Relaxed crystal structures

HfInB (P-6m2), relaxed in r2SCAN+rVV10:
{"group": "P-6m2", "cell": {"a": 3.205, "c": 11.057}, "sites": [["Hf", "2g", 0, 0, 0.1495], ["B", "1c", "1/3", "2/3", 0], ["B", "1e", "2/3", "1/3", 0], ["In", "2h", "1/3", "2/3", 0.3728]]}

Rb2Ni9In11 (R-3m), relaxed in r2SCAN:
{"group": "R-3m", "cell": {"a": 5.225, "c": 58.913}, "sites": [["Rb", "6c", 0, 0, 0.147], ["Ni", "9e", 0.5, 0, 0], ["Ni", "18h", 0.5001, 0.4999, 0.0733], ["In", "3a", 0, 0, 0], ["In", "6c", 0, 0, 0.0741], ["In", "6c", 0, 0, 0.3701], ["In", "6c", 0, 0, 0.2966], ["In", "6c", 0, 0, 0.4438], ["In", "6c", 0, 0, 0.2227]]}

CsCo3In4 (R-3m), relaxed in r2SCAN+rVV10:
{"group": "R-3m", "cell": {"a": 5.185, "c": 48.376}, "sites": [["Cs", "6c", 0, 0, 0.142], ["Co", "18h", 0.5001, 0.4999, 0.0463], ["In", "6c", 0, 0, 0.0476], ["In", "6c", 0, 0, 0.3334], ["In", "6c", 0, 0, 0.4273], ["In", "6c", 0, 0, 0.2393]]}
